Relaxed crystal structures

Pb3O2(SO4) (Cmcm), relaxed in r2SCAN+rVV10:
{"group": "Cmcm", "cell": {"a": 10.247, "b": 11.634, "c": 5.872}, "sites": [["Pb", "4c", 0, 0.1067, 0.25], ["Pb", "8g", 0.2439, 0.395, 0.25], ["S", "4c", 0, 0.6363, 0.25], ["O", "8e", 0.1418, 0, 0], ["O", "8f", 0, 0.2921, 0.5434], ["O", "8g", 0.1197, 0.5635, 0.25]]}

Pb2O(SO4) (C2/m), relaxed in r2SCAN+rVV10:
{"group": "C2/m", "cell": {"a": 13.743, "b": 5.652, "c": 7.004, "beta": 116.12}, "sites": [["Pb", "4i", 0.148, 0, 0.1135], ["Pb", "4i", 0.5254, 0, 0.2747], ["S", "4i", 0.1669, 0, 0.6612], ["O", "4i", 0.0985, 0, 0.4282], ["O", "4i", 0.2835, 0, 0.7076], ["O", "8j", 0.1441, 0.2137, 0.7584], ["O", "4g", 0, 0.2529, 0]]}

PbSO3 (P21/m), relaxed in r2SCAN+rVV10:
{"group": "P2_1/m", "cell": {"a": 4.489, "b": 5.311, "c": 6.67, "beta": 114.94}, "sites": [["Pb", "2e", 0.372, 0.25, 0.7234], ["S", "2e", 0.086, 0.25, 0.1729], ["O", "2e", 0.4, 0.25, 0.135], ["O", "4f", 0.1272, 0.0228, 0.3256]]}

PbSO4 (I41/a), relaxed in r2SCAN+rVV10:
{"group": "I4_1/a", "origin": 2, "cell": {"a": 5.032, "c": 12.339}, "sites": [["Pb", "4b", 0, 0.25, 0.625], ["S", "4a", 0, 0.25, 0.125], ["O", "16f", 0.0892, 0.0237, 0.193]]}

PbS2O7 (C2/c), relaxed in r2SCAN+rVV10:
{"group": "C2/c", "cell": {"a": 9.147, "b": 6.767, "c": 8.545, "beta": 88.03}, "sites": [["Pb", "4e", 0, 0.871, 0.25], ["S", "8f", 0.1209, 0.3425, 0.1357], ["O", "4e", 0, 0.4593, 0.25], ["O", "8f", 0.1648, 0.4942, 0.0283], ["O", "8f", 0.0383, 0.1773, 0.0694], ["O", "8f", 0.2311, 0.2707, 0.2401]]}

PbS2O7 (P-1), relaxed in r2SCAN+rVV10:
{"group": "P-1", "cell": {"a": 5.367, "b": 5.272, "c": 10.174, "alpha": 91.4, "beta": 73.36, "gamma": 96.66}, "sites": [["Pb", "2i", 0.75, 0.6877, 0.2795], ["S", "2i", 0.2496, 0.1357, 0.3441], ["S", "2i", 0.187, 0.2052, 0.0833], ["O", "2i", 0.3648, 0.2745, 0.1925], ["O", "2i", 0.3845, 0.3044, 0.4233], ["O", "2i", 0.37, 0.2725, -0.0482], ["O", "2i", 0.3292, 0.8792, 0.3266], ["O", "2i", 0.9725, 0.3592, 0.1282], ["O", "2i", 0.968, 0.1352, 0.3813], ["O", "2i", 0.1082, 0.9328, 0.1045]]}

PbS2O7 (P-1), relaxed in r2SCAN+rVV10:
{"group": "P-1", "cell": {"a": 4.82, "b": 6.504, "c": 9.224, "alpha": 105.66, "beta": 76.72, "gamma": 82.31}, "sites": [["Pb", "2i", 0.6117, 0.6761, 0.3211], ["S", "2i", 0.0565, 0.1558, 0.343], ["S", "2i", 0.315, 0.3128, 0.0937], ["O", "2i", 0.1583, 0.1351, 0.1577], ["O", "2i", 0.3179, 0.164, 0.3957], ["O", "2i", 0.1194, 0.5253, 0.1792], ["O", "2i", -0.0448, 0.9558, 0.3371], ["O", "2i", 0.5922, 0.3069, 0.13], ["O", "2i", 0.8298, 0.3537, 0.4193], ["O", "2i", 0.6679, 0.7684, 0.0702]]}

PbS2O6 (R-3), relaxed in r2SCAN+rVV10:
{"group": "R-3", "cell": {"a": 5.333, "c": 17.388}, "sites": [["Pb", "3b", 0, 0, 0.5], ["S", "6c", 0, 0, 0.062], ["O", "18f", 0.2787, 0.2493, 0.0831]]}
